Relaxed structures from a DFT study of the CsCl-type RuSi(110) / 7 atomic planes of Ta-terminated rock-salt TaN(111) / CsCl-type RuSi(110) junction

They can include metastable forms and reference structures, such as a clean host or a free molecule. Learned potentials proposed many of the starting structures, and made any amorphous part.

The stack (N33Ru80Si80Ta44), relaxed in r2SCAN under constraints:
237
Lattice="8.2359 0 0 0.1958 11.5011 0 0 0 42" pbc="T T F"
Si 2.059 0 6.5
Si 6.177 0 6.5
Ru 0.024 1.438 6.5
Ru 4.142 1.438 6.5
Si 2.108 2.875 6.5
Si 6.226 2.875 6.5
Ru 0.073 4.313 6.5
Ru 4.191 4.313 6.5
Si 2.157 5.751 6.5
Si 6.275 5.751 6.5
Ru 0.122 7.188 6.5
Ru 4.24 7.188 6.5
Si 2.206 8.626 6.5
Si 6.324 8.626 6.5
Ru 0.171 10.063 6.5
Ru 4.289 10.063 6.5
Si 0 0 8.571
Si 4.118 0 8.571
Ru 2.083 1.438 8.571
Ru 6.201 1.438 8.571
Si 0.049 2.875 8.571
Si 4.167 2.875 8.571
Ru 2.132 4.313 8.571
Ru 6.25 4.313 8.571
Si 0.098 5.751 8.571
Si 4.216 5.751 8.571
Ru 2.181 7.188 8.571
Ru 6.299 7.188 8.571
Si 0.147 8.626 8.571
Si 4.265 8.626 8.571
Ru 2.23 10.063 8.571
Ru 6.348 10.063 8.571
Ru 0.047 1.433 10.609
Ru 4.11 1.445 10.623
Si 2.106 2.888 10.632
Si 6.234 2.898 10.584
Ru 0.077 4.321 10.63
Ru 4.207 4.324 10.644
Si 6.28 5.78 10.629
Ru 4.259 7.191 10.647
Si 6.319 8.598 10.62
Ru 4.278 10.06 10.628
Ru 8.403 10.051 10.64
Si 2.246 11.492 10.633
Si 6.367 11.476 10.586
Si 2.162 5.751 10.66
Ru 8.347 7.185 10.652
Si 2.204 8.618 10.651
Ru 6.213 1.44 12.562
Si 4.092 0.009 12.654
Ru 2.047 1.436 12.738
Si 0.062 2.854 12.667
Si 4.151 2.924 12.697
Ru 2.138 4.312 12.702
Ru 6.296 4.355 12.694
Ru 2.198 7.194 12.686
Ru 6.312 10.026 12.665
Ru 2.227 10.072 12.72
Si 8.427 11.457 12.711
Si 0.13 5.751 12.773
Si 4.21 5.782 12.788
Ru 6.299 7.188 12.791
Si 0.149 8.577 12.768
Si 4.249 8.622 12.767
Si 6.192 2.877 14.496
Si 6.371 11.489 14.492
Ru 4.211 1.453 14.622
Ru 8.144 1.407 14.748
Si 1.993 0.056 14.823
Ru 0.13 4.163 14.802
Ru 4.172 4.345 14.786
Ru 0.236 7.096 14.824
Ru 4.193 7.263 14.844
Ru 8.395 9.991 14.763
Ru 4.267 10.18 14.789
Si 2.157 2.735 14.945
Si 6.343 5.734 14.881
Si 2.212 8.654 14.923
Si 6.258 8.672 14.938
Si 2.161 5.685 14.957
Ta 6.628 11.255 16.938
Ta 3.454 0.782 17.033
Ta 5.946 2.963 16.952
Ta 0.544 2.118 17.143
Ta 2.816 4.083 17.138
Ta 8.032 5.304 17.063
Ta 4.438 9.119 17.11
Ta 1.559 10.272 17.081
Ta 5.118 6.121 17.153
Ta 2.135 7.2 17.153
Ta 7.475 8.3 17.178
N 4.064 2.56 18.075
N 1.666 0.7 18.339
N 7.047 1.418 18.266
N 7.924 10.148 18.298
N 1.022 3.844 18.376
N 6.334 4.773 18.371
N 3.447 5.826 18.411
N 5.697 7.901 18.379
N 4.99 10.994 18.352
N 0.372 6.827 18.472
N 2.773 8.844 18.472
Ta 7.435 3.268 19.448
Ta 3.129 10.752 19.409
Ta 5.273 1.431 19.467
Ta 0.864 8.681 19.463
Ta 2.375 2.434 19.621
Ta 4.502 4.195 19.561
Ta 1.711 5.491 19.558
Ta 0.004 0.216 19.707
Ta 6.793 6.6 19.719
Ta 6.275 9.606 19.71
Ta 4.054 7.502 19.805
N 3.535 0.839 20.789
N 0.559 2.228 20.792
N 8.107 5.089 20.822
N 5.173 5.875 20.84
N 2.069 7.252 20.832
N 4.359 9.431 20.822
N 6.463 11.455 20.775
N 5.849 3.08 20.923
N 2.752 4.249 20.94
N 7.573 8.189 20.935
N 1.574 10.178 20.864
Ta 1.585 0.595 21.897
Ta 3.949 2.703 21.911
Ta 7.09 1.537 21.95
Ta 5.653 7.867 22.045
Ta 7.886 10.086 21.981
Ta 3.467 6.006 22.096
Ta 1.077 3.809 22.239
Ta 2.735 8.825 22.205
Ta 6.435 4.829 22.273
Ta 0.406 6.791 22.283
Ta 4.946 10.995 22.27
N 5.215 1.359 23.198
N 2.28 2.278 23.232
N 3.067 10.766 23.209
N 7.486 3.247 23.306
N 4.584 4.357 23.288
N 0.848 8.719 23.315
N 6.174 9.538 23.331
N 8.174 0.282 23.364
N 1.858 5.502 23.414
N 6.839 6.707 23.502
N 4.119 7.416 23.568
Ta 8.177 5.092 24.416
Ta 0.559 2.062 24.545
Ta 6.561 11.377 24.515
Ta 3.467 0.948 24.558
Ta 5.816 2.873 24.602
Ta 2.904 3.958 24.585
Ta 2.138 7.323 24.55
Ta 4.306 9.348 24.554
Ta 1.437 10.531 24.59
Ta 5.284 5.905 24.704
Ta 7.481 8.454 24.77
Si 3.139 5.461 26.714
Si 3.334 10.901 26.723
Ru 1.144 0.812 26.836
Si 7.256 2.301 26.777
Si 3.108 2.368 26.798
Ru 1.103 3.737 26.85
Si 7.162 5.195 26.781
Si 7.533 10.894 26.81
Ru 5.108 1.033 26.867
Ru 5.012 3.947 26.891
Ru 1.023 6.611 26.892
Si 3.296 8.145 26.861
Ru 5.406 9.644 26.926
Ru 1.244 9.429 26.96
Ru 5.275 6.787 27.072
Si 7.343 8.097 27.189
Ru 7.265 0.938 28.892
Si 1.068 2.363 28.89
Si 5.165 2.393 28.895
Ru 7.212 3.805 28.896
Si 1.094 5.204 28.911
Si 1.259 10.981 28.939
Si 5.352 11.056 28.909
Ru 3.107 0.923 28.984
Ru 3.103 3.794 29.019
Si 5.194 5.25 28.978
Ru 3.137 6.671 28.965
Si 1.165 8.065 28.996
Si 5.311 8.19 29.032
Ru 3.304 9.551 28.96
Ru 7.414 9.586 29.039
Ru 7.316 6.658 29.077
Ru 1.037 0.929 31.031
Ru 5.185 0.944 31.016
Si 3.119 2.367 31.01
Si 7.243 2.365 31.001
Ru 1.049 3.795 31.03
Ru 5.211 3.809 31.033
Si 3.158 5.237 31.031
Ru 5.23 6.684 31.047
Si 3.222 8.121 31.034
Ru 1.217 9.557 31.045
Si 3.283 11.002 31.029
Si 7.282 5.216 31.062
Ru 1.147 6.671 31.068
Si 7.352 8.117 31.066
Ru 5.32 9.571 31.053
Si 7.406 11.023 31.061
Ru 3.101 0.933 33.098
Ru 7.219 0.933 33.098
Si 1.067 2.371 33.098
Si 5.185 2.371 33.098
Ru 3.15 3.808 33.098
Ru 7.268 3.808 33.098
Si 1.116 5.246 33.098
Si 5.234 5.246 33.098
Ru 3.199 6.683 33.098
Ru 7.317 6.683 33.098
Si 1.165 8.121 33.098
Si 5.283 8.121 33.098
Ru 3.248 9.559 33.098
Ru 7.366 9.559 33.098
Si 1.214 10.996 33.098
Si 5.332 10.996 33.098
Ru 1.042 0.933 35.169
Ru 5.16 0.933 35.169
Si 3.126 2.371 35.169
Si 7.244 2.371 35.169
Ru 1.091 3.808 35.169
Ru 5.209 3.808 35.169
Si 3.175 5.246 35.169
Si 7.293 5.246 35.169
Ru 1.14 6.683 35.169
Ru 5.258 6.683 35.169
Si 3.224 8.121 35.169
Si 7.342 8.121 35.169
Ru 1.189 9.559 35.169
Ru 5.307 9.559 35.169
Si 3.273 10.996 35.169
Si 7.391 10.996 35.169

The stack (N33Ru79Si79Ta44), relaxed in r2SCAN under constraints:
235
Lattice="8.2359 0 0 0.1958 11.5011 0 0 0 42" pbc="T T F"
Si 2.059 0 6.5
Si 6.177 0 6.5
Ru 0.024 1.438 6.5
Ru 4.142 1.438 6.5
Si 2.108 2.875 6.5
Si 6.226 2.875 6.5
Ru 0.073 4.313 6.5
Ru 4.191 4.313 6.5
Si 2.157 5.751 6.5
Si 6.275 5.751 6.5
Ru 0.122 7.188 6.5
Ru 4.24 7.188 6.5
Si 2.206 8.626 6.5
Si 6.324 8.626 6.5
Ru 0.171 10.063 6.5
Ru 4.289 10.063 6.5
Si 0 0 8.571
Si 4.118 0 8.571
Ru 2.083 1.438 8.571
Ru 6.201 1.438 8.571
Si 0.049 2.875 8.571
Si 4.167 2.875 8.571
Ru 2.132 4.313 8.571
Ru 6.25 4.313 8.571
Si 0.098 5.751 8.571
Si 4.216 5.751 8.571
Ru 2.181 7.188 8.571
Ru 6.299 7.188 8.571
Si 0.147 8.626 8.571
Si 4.265 8.626 8.571
Ru 2.23 10.063 8.571
Ru 6.348 10.063 8.571
Ru 4.138 1.439 10.64
Ru 8.232 1.435 10.628
Si 2.098 2.862 10.628
Ru 4.2 4.314 10.607
Ru 8.285 4.31 10.595
Si 2.145 5.748 10.594
Si 6.289 5.749 10.612
Ru 4.275 7.184 10.613
Ru 8.344 7.201 10.598
Si 2.222 8.642 10.631
Ru 0.194 10.068 10.636
Si 2.059 0.001 10.679
Si 6.178 -0.001 10.675
Si 6.221 2.873 10.659
Si 6.328 8.622 10.66
Ru 4.294 10.065 10.659
Ru 2.105 4.278 12.581
Ru 2.176 7.185 12.555
Ru 2.032 1.396 12.66
Ru 6.178 1.464 12.726
Si 4.161 2.921 12.724
Ru 6.238 4.337 12.691
Si 4.155 5.73 12.651
Ru 6.305 7.189 12.709
Si 0.162 8.597 12.725
Ru 6.404 10.074 12.711
Si 4.123 0.043 12.794
Si 8.233 0.002 12.759
Si 8.282 2.871 12.751
Si 0.115 5.703 12.769
Si 4.287 8.606 12.754
Ru 2.236 10.035 12.76
Ru 0.169 4.29 14.741
Si 5.388 5.726 14.713
Ru 0.33 7.135 14.702
Ru 4.343 10.085 14.749
Si 2.012 0.103 14.787
Ru 8.153 1.426 14.823
Ru 4.008 1.654 14.763
Si 6.133 3.06 14.787
Ru 2.954 5.953 14.81
Si 6.462 8.309 14.795
Si 2.39 8.454 14.794
Ru 0.204 10 14.821
Si 2.484 3.583 14.897
Si 6.433 11.438 14.874
Ta 4.51 4.106 16.734
Ta 6.788 6.33 16.818
Ta 3.794 7.258 16.833
Ta 2.263 1.905 16.919
Ta 1.471 5.248 16.91
Ta 8.19 0.012 17.007
Ta 0.835 8.37 17.01
Ta 6.099 9.47 16.981
Ta 3.021 10.357 16.988
Ta 5.195 0.938 17.086
Ta 7.47 3.108 17.1
N 1.125 3.418 18.022
N 3.368 5.412 18.034
N 3.811 2.635 18.217
N 6.114 4.642 18.162
N 0.217 6.664 18.224
N 5.531 7.633 18.156
N 7.862 9.719 18.208
N 6.918 1.168 18.314
N 2.586 8.772 18.347
N 4.835 10.717 18.255
N 1.557 0.308 18.361
Ta 3.438 0.723 19.26
Ta 5.709 2.767 19.252
Ta 8.026 4.843 19.299
Ta 2.127 6.913 19.251
Ta 0.343 1.935 19.461
Ta 2.577 3.926 19.483
Ta 4.859 5.977 19.491
Ta 7.253 8.056 19.524
Ta 4.515 8.996 19.514
Ta 6.637 10.898 19.545
Ta 1.146 10.128 19.732
N 0.968 8.159 20.495
N 4.471 4.041 20.595
N 6.773 6.196 20.585
N 5.037 1.127 20.713
N 2.137 1.994 20.665
N 7.275 3.236 20.739
N 3.053 10.566 20.674
N 7.967 0.247 20.818
N 1.299 5.495 20.756
N 3.652 7.502 20.78
N 5.73 9.817 21.106
Ta 0.983 3.611 21.787
Ta 3.276 5.635 21.768
Ta 5.571 7.824 21.846
Ta 1.526 0.236 22.031
Ta 3.716 2.519 22.016
Ta 5.983 4.739 21.958
Ta 8.336 6.901 22.01
Ta 2.377 8.852 22.008
Ta 6.657 1.53 22.128
Ta 7.657 9.894 22.093
Ta 4.536 11.066 22.218
N 7.892 5.031 23.041
N 2.001 6.996 23.078
N 0.235 1.998 23.155
N 5.544 3.019 23.187
N 2.565 4.079 23.163
N 4.908 6.171 23.198
N 4.207 9.105 23.206
N 2.926 0.932 23.415
N 7.082 8.304 23.368
N 6.37 11.226 23.41
N 0.795 10.611 23.621
Ta 4.809 1.332 24.351
Ta 4.316 4.326 24.384
Ta 1.326 5.419 24.449
Ta 6.704 6.475 24.43
Ta 0.783 8.485 24.378
Ta 2.821 10.499 24.425
Ta 1.857 2.483 24.487
Ta 7.207 3.536 24.465
Ta 3.623 7.335 24.476
Ta 7.712 0.566 24.643
Ta 5.765 9.453 24.647
Si 1.656 0.96 26.634
Si 1.679 7.005 26.59
Si 5.85 1.203 26.711
Ru 3.711 2.668 26.744
Si 1.706 4.033 26.706
Si 5.807 4.082 26.652
Ru 3.682 5.588 26.7
Si 5.718 7.027 26.7
Si 1.68 9.759 26.745
Ru 8.009 2.479 26.802
Ru 7.95 5.383 26.763
Ru 7.85 8.287 26.809
Ru 3.76 8.492 26.818
Ru 3.953 11.293 26.814
Ru 7.954 11.14 26.999
Si 5.897 9.824 27.074
Si 3.707 1.208 28.807
Ru 5.819 2.604 28.806
Si 3.74 4.048 28.779
Si 7.873 4.02 28.792
Ru 5.779 5.469 28.777
Si 3.746 6.921 28.81
Si 7.892 6.858 28.786
Ru 1.712 8.356 28.848
Si 7.844 1.171 28.881
Ru 1.7 2.611 28.914
Ru 1.711 5.482 28.868
Ru 5.818 8.32 28.913
Si 7.929 9.714 28.928
Si 3.828 9.837 28.885
Ru 1.854 11.237 28.874
Ru 5.908 11.248 28.976
Si 1.646 1.167 30.927
Ru 3.752 2.608 30.927
Ru 7.83 2.597 30.93
Si 1.689 4.041 30.901
Si 5.798 4.043 30.895
Ru 3.771 5.475 30.92
Ru 7.861 5.462 30.902
Si 1.722 6.904 30.917
Si 5.832 6.882 30.944
Ru 3.788 8.346 30.935
Ru 7.916 8.332 30.936
Si 1.779 9.783 30.926
Ru 8 11.22 30.943
Si 5.756 1.19 30.956
Si 5.882 9.787 30.958
Ru 3.852 11.232 30.967
Si 3.689 1.158 32.99
Si 7.807 1.158 32.99
Ru 1.655 2.596 32.99
Ru 5.773 2.596 32.99
Si 3.738 4.034 32.99
Si 7.856 4.034 32.99
Ru 1.704 5.471 32.99
Ru 5.822 5.471 32.99
Si 3.787 6.909 32.99
Si 7.905 6.909 32.99
Ru 1.753 8.347 32.99
Ru 5.871 8.347 32.99
Si 3.836 9.784 32.99
Si 7.954 9.784 32.99
Ru 1.802 11.222 32.99
Ru 5.92 11.222 32.99
Si 1.63 1.158 35.061
Si 5.748 1.158 35.061
Ru 3.714 2.596 35.061
Ru 7.832 2.596 35.061
Si 1.679 4.034 35.061
Si 5.797 4.034 35.061
Ru 3.763 5.471 35.061
Ru 7.881 5.471 35.061
Si 1.728 6.909 35.061
Si 5.846 6.909 35.061
Ru 3.812 8.347 35.061
Ru 7.93 8.347 35.061
Si 1.777 9.784 35.061
Si 5.895 9.784 35.061
Ru 3.861 11.222 35.061
Ru 7.978 11.222 35.061

The stack (N33Ru78Si78Ta44), relaxed in r2SCAN under constraints:
233
Lattice="8.2359 0 0 0.1958 11.5011 0 0 0 42" pbc="T T F"
Si 4.103 0.034 6.5
Si 8.22 0.034 6.5
Ru 2.068 1.472 6.5
Ru 6.186 1.472 6.5
Si 4.151 2.909 6.5
Si 8.269 2.909 6.5
Ru 2.117 4.347 6.5
Ru 6.235 4.347 6.5
Si 4.2 5.785 6.5
Si 8.318 5.785 6.5
Ru 2.166 7.222 6.5
Ru 6.284 7.222 6.5
Si 4.249 8.66 6.5
Si 8.367 8.66 6.5
Ru 2.215 10.098 6.5
Ru 6.333 10.098 6.5
Si 2.044 0.034 8.571
Si 6.161 0.034 8.571
Ru 4.127 1.472 8.571
Ru 8.245 1.472 8.571
Si 2.092 2.909 8.571
Si 6.21 2.909 8.571
Ru 4.176 4.347 8.571
Ru 8.294 4.347 8.571
Si 2.141 5.785 8.571
Si 6.259 5.785 8.571
Ru 4.225 7.222 8.571
Ru 8.343 7.222 8.571
Si 2.19 8.66 8.571
Si 6.308 8.66 8.571
Ru 4.274 10.098 8.571
Ru 8.392 10.098 8.571
Si 4.116 0.04 10.631
Si 8.228 0.037 10.632
Ru 2.088 1.473 10.635
Ru 6.222 1.482 10.633
Ru 6.211 4.348 10.644
Ru 2.116 4.352 10.649
Si 8.308 5.772 10.644
Ru 2.176 7.227 10.624
Ru 6.249 7.214 10.624
Si 4.256 8.655 10.617
Si 8.348 8.651 10.585
Ru 2.213 10.092 10.603
Ru 6.325 10.107 10.573
Si 4.155 2.913 10.679
Si 8.28 2.915 10.673
Si 4.192 5.78 10.678
Ru 8.317 7.19 12.608
Ru 4.279 10.121 12.608
Ru 8.337 10.076 12.577
Si 6.148 0.028 12.713
Ru 0.071 1.436 12.719
Ru 4.194 1.52 12.675
Ru 8.254 4.3 12.681
Si 2.121 5.793 12.738
Si 2.101 8.66 12.669
Si 2.274 11.492 12.696
Si 2.108 2.907 12.826
Si 6.224 2.91 12.759
Ru 4.155 4.387 12.757
Si 6.251 5.778 12.777
Ru 4.181 7.262 12.752
Si 6.304 8.611 12.808
Ru 6.362 10.122 14.697
Si 0.335 11.339 14.692
Ru 2.193 1.289 14.757
Ru 6.374 1.434 14.805
Si 8.248 2.978 14.799
Ru 6.13 4.33 14.846
Ru 1.982 4.48 14.801
Si 4.114 5.935 14.836
Ru 6.429 7.206 14.786
Si 3.275 8.391 14.765
Si 3.978 10.784 14.84
Si 4.283 2.728 14.865
Si 0.486 6.418 14.9
Ru 0.788 8.829 14.891
Ta 2.037 10.073 16.693
Ta 2.528 6.935 16.802
Ta 4.813 9.063 16.843
Ta 4.086 0.752 16.908
Ta 0.934 1.73 17.043
Ta 6.312 2.828 16.994
Ta 0.35 4.789 16.956
Ta 7.741 7.978 16.994
Ta 7.079 11.22 17.033
Ta 3.334 3.783 17.056
Ta 5.512 5.944 17.129
N 0.773 11.305 17.942
N 2.838 1.988 18.125
N 1.337 8.36 18.116
N 6.688 9.375 18.147
N 7.359 6.171 18.169
N 4.144 7.48 18.207
N 3.556 10.523 18.225
N 5.673 1.191 18.305
N 5.07 4.058 18.256
N 1.884 5.432 18.304
N 7.907 3.237 18.362
Ta 5.413 10.777 19.202
Ta 1.609 3.5 19.3
Ta 3.817 5.618 19.29
Ta 2.038 0.432 19.425
Ta 7.564 1.322 19.366
Ta 6.064 7.665 19.357
Ta 0.252 9.819 19.425
Ta 2.872 8.858 19.547
Ta 4.406 2.492 19.626
Ta 6.66 4.594 19.608
Ta 0.653 6.733 19.564
N 3.937 0.585 20.528
N 6.362 2.672 20.635
N 0.386 4.816 20.636
N 4.817 9.107 20.601
N 2.577 6.927 20.653
N 7.081 11.248 20.704
N 0.913 1.888 20.806
N 3.153 4.067 20.754
N 5.344 6.178 20.771
N 7.604 8.322 20.772
N 1.794 10.409 20.88
Ta 5.077 4.262 21.843
Ta 7.307 6.4 21.799
Ta 1.325 8.503 21.781
Ta 2.858 2.137 21.86
Ta 5.478 1.175 21.982
Ta 6.402 9.672 22.042
Ta 3.692 10.563 21.982
Ta 7.902 3.329 22.05
Ta 1.913 5.376 22.117
Ta 4.122 7.494 22.107
Ta 0.317 0.218 22.206
N 6.06 7.757 23.045
N 3.847 5.563 23.103
N 8.293 9.804 23.102
N 2.174 0.472 23.183
N 1.586 3.514 23.2
N 6.607 4.824 23.238
N 0.661 6.937 23.151
N 7.279 1.619 23.261
N 4.393 2.634 23.291
N 2.892 9.006 23.282
N 5.154 11.191 23.465
Ta 0.218 5.051 24.279
Ta 6.226 3.017 24.413
Ta 2.397 7.211 24.351
Ta 7.654 8.166 24.413
Ta 4.797 9.265 24.364
Ta 7.083 11.276 24.375
Ta 5.381 6.206 24.451
Ta 1.645 10.242 24.5
Ta 0.917 1.931 24.564
Ta 3.203 4.06 24.605
Ta 3.693 0.921 24.715
Ru 4.943 2.165 26.517
Si 5.245 4.577 26.507
Si 1.447 8.266 26.542
Si 1.753 0.211 26.567
Si 2.455 2.604 26.643
Ru 7.538 3.788 26.621
Si 1.616 5.06 26.571
Ru 3.748 6.514 26.606
Ru 7.836 6.664 26.561
Si 5.718 8.017 26.609
Ru 7.592 9.56 26.602
Ru 7.604 0.873 26.711
Ru 3.537 9.705 26.651
Si 5.591 11.156 26.715
Si 7.662 2.384 28.599
Si 7.716 5.216 28.63
Si 3.623 8.088 28.582
Si 7.743 8.084 28.648
Si 3.629 2.334 28.738
Ru 1.549 3.732 28.655
Si 3.609 5.201 28.669
Ru 1.575 6.608 28.651
Ru 5.713 6.695 28.727
Ru 1.536 9.474 28.732
Ru 5.659 9.558 28.689
Si 3.652 11.003 28.711
Si 7.818 10.967 28.694
Ru 1.451 0.874 28.799
Ru 5.629 0.918 28.83
Ru 5.649 3.804 28.799
Si 1.538 5.215 30.729
Si 1.576 8.082 30.728
Si 5.686 8.08 30.735
Ru 3.518 0.902 30.805
Ru 7.642 0.888 30.834
Si 1.474 2.34 30.79
Si 5.618 2.344 30.823
Ru 3.555 3.768 30.784
Ru 7.717 3.78 30.784
Si 5.659 5.223 30.764
Ru 3.614 6.643 30.759
Ru 7.755 6.646 30.764
Ru 3.643 9.522 30.772
Ru 7.744 9.512 30.774
Si 1.615 10.955 30.776
Si 5.738 10.958 30.776
Ru 1.457 0.898 32.837
Ru 5.575 0.898 32.837
Si 3.54 2.336 32.837
Si 7.658 2.336 32.837
Ru 1.506 3.774 32.837
Ru 5.624 3.774 32.837
Si 3.589 5.211 32.837
Si 7.707 5.211 32.837
Ru 1.555 6.649 32.837
Ru 5.673 6.649 32.837
Si 3.638 8.086 32.837
Si 7.756 8.086 32.837
Ru 1.604 9.524 32.837
Ru 5.722 9.524 32.837
Si 3.687 10.962 32.837
Si 7.805 10.962 32.837
Ru 3.516 0.898 34.908
Ru 7.634 0.898 34.908
Si 1.481 2.336 34.908
Si 5.599 2.336 34.908
Ru 3.565 3.774 34.908
Ru 7.683 3.774 34.908
Si 1.53 5.211 34.908
Si 5.648 5.211 34.908
Ru 3.614 6.649 34.908
Ru 7.732 6.649 34.908
Si 1.579 8.086 34.908
Si 5.697 8.086 34.908
Ru 3.663 9.524 34.908
Ru 7.781 9.524 34.908
Si 1.628 10.962 34.908
Si 5.746 10.962 34.908

One of the parted halves (N33Ru40Si40Ta44), relaxed in r2SCAN with the first 32 atoms held:
157
Lattice="8.2359 0 0 0.1958 11.5011 0 0 0 42" pbc="T T F"
Ru 0.025 1.425 6.5
Ru 4.143 1.425 6.5
Si 2.108 2.862 6.5
Si 6.226 2.862 6.5
Ru 0.074 4.3 6.5
Ru 4.192 4.3 6.5
Si 2.157 5.738 6.5
Si 6.275 5.738 6.5
Ru 0.123 7.175 6.5
Ru 4.241 7.175 6.5
Si 2.206 8.613 6.5
Si 6.324 8.613 6.5
Ru 0.172 10.051 6.5
Ru 4.29 10.051 6.5
Si 2.255 11.488 6.5
Si 6.373 11.488 6.5
Ru 2.084 1.425 8.571
Ru 6.202 1.425 8.571
Si 0.049 2.862 8.571
Si 4.167 2.862 8.571
Ru 2.133 4.3 8.571
Ru 6.251 4.3 8.571
Si 0.098 5.738 8.571
Si 4.216 5.738 8.571
Ru 2.182 7.175 8.571
Ru 6.3 7.175 8.571
Si 0.147 8.613 8.571
Si 4.265 8.613 8.571
Ru 2.231 10.051 8.571
Ru 6.349 10.051 8.571
Si 0.196 11.488 8.571
Si 4.314 11.488 8.571
Si 2.073 0.013 10.613
Ru 4.133 1.421 10.639
Ru 4.153 4.286 10.635
Ru 8.301 4.298 10.639
Si 2.146 5.7 10.615
Si 6.259 5.723 10.636
Ru 4.251 7.162 10.6
Ru 8.337 7.173 10.617
Si 2.22 8.602 10.597
Si 6.323 8.607 10.636
Ru 4.318 10.048 10.618
Ru 0.186 10.065 10.616
Si 6.379 11.495 10.638
Ru 0.04 1.436 10.659
Si 2.103 2.857 10.666
Si 6.214 2.857 10.669
Ru 2.187 7.148 12.591
Si 0.177 8.671 12.619
Ru 2.292 10.068 12.626
Ru 6.186 1.407 12.7
Ru 6.191 4.277 12.667
Si 8.298 5.72 12.704
Ru 6.259 7.153 12.692
Si 4.279 8.547 12.678
Ru 6.397 10.039 12.696
Si 4.356 11.466 12.732
Si 0.014 0.052 12.752
Ru 2.118 1.429 12.775
Si 4.158 2.845 12.786
Si 8.266 2.889 12.793
Ru 2.084 4.293 12.753
Si 4.195 5.679 12.755
Si 2.233 8.574 14.487
Ru 0.164 7.276 14.588
Ru 4.353 9.894 14.726
Ru 0.27 10.117 14.699
Ru 8.178 1.516 14.806
Ru 8.114 4.433 14.794
Ru 4.158 7.066 14.753
Si 6.428 8.643 14.768
Si 2.4 11.344 14.791
Ru 4.211 1.277 14.856
Si 6.17 2.868 14.87
Ru 4.116 4.186 14.855
Si 2.041 5.676 14.875
Si 2.073 2.765 14.962
Si 6.277 5.966 14.992
Si 6.432 11.392 14.962
Ta 2.418 8.936 16.915
Ta 0.246 6.399 16.965
Ta 1.372 0.466 17.088
Ta 6.652 1.456 17.148
Ta 3.756 2.591 17.149
Ta 6.123 4.43 17.089
Ta 5.362 7.851 17.059
Ta 7.48 9.875 17.072
Ta 4.654 11.004 17.113
Ta 0.758 3.39 17.17
Ta 3.16 5.562 17.214
N 5.032 5.974 18.145
N 7.297 7.903 18.079
N 1.816 7.209 18.198
N 1.107 10.162 18.21
N 3.152 0.751 18.3
N 4.043 9.287 18.329
N 2.432 3.696 18.437
N 7.73 5.031 18.417
N 5.365 2.797 18.499
N 6.323 11.361 18.523
N 0.09 1.806 18.582
Ta 1.413 5.359 19.401
Ta 3.676 7.408 19.359
Ta 7.138 3.327 19.5
Ta 4.176 4.438 19.52
Ta 5.957 9.479 19.504
Ta 6.462 6.544 19.59
Ta 0.527 8.533 19.552
Ta 8.243 11.407 19.606
Ta 1.963 1.911 19.676
Ta 2.756 10.569 19.673
Ta 4.62 1.2 19.901
N 0.176 6.663 20.609
N 2.467 8.638 20.562
N 4.694 10.741 20.632
N 5.917 4.652 20.832
N 2.946 5.806 20.833
N 3.511 2.829 20.946
N 0.555 3.781 20.922
N 5.112 8.077 20.897
N 6.393 1.769 21.029
N 7.225 10.335 21.127
N 0.912 0.888 21.203
Ta 4.798 6.252 21.909
Ta 7.013 8.321 21.983
Ta 7.543 5.387 22.116
Ta 1.567 7.464 22.122
Ta 3.83 9.451 22.13
Ta 2.856 0.953 22.242
Ta 0.898 10.446 22.157
Ta 5.699 0.048 22.297
Ta 5.172 3.066 22.339
Ta 2.25 4.083 22.271
Ta 8.022 2.166 22.4
N 1.16 5.649 23.212
N 3.457 7.559 23.183
N 5.759 9.522 23.17
N 4.045 4.717 23.318
N 7.573 0.306 23.444
N 6.909 3.773 23.417
N 6.259 6.753 23.378
N 1.716 2.359 23.454
N 0.212 8.924 23.528
N 4.465 1.461 23.67
N 2.206 11.116 23.728
Ta 2.155 9.017 24.349
Ta 8.037 7.031 24.448
Ta 0.476 3.994 24.524
Ta 2.748 6.016 24.542
Ta 4.985 8.134 24.533
Ta 6.332 1.969 24.609
Ta 3.396 3.052 24.649
Ta 5.701 4.997 24.602
Ta 4.151 11.245 24.618
Ta 7.04 10.298 24.662
Ta 0.962 1.001 24.818
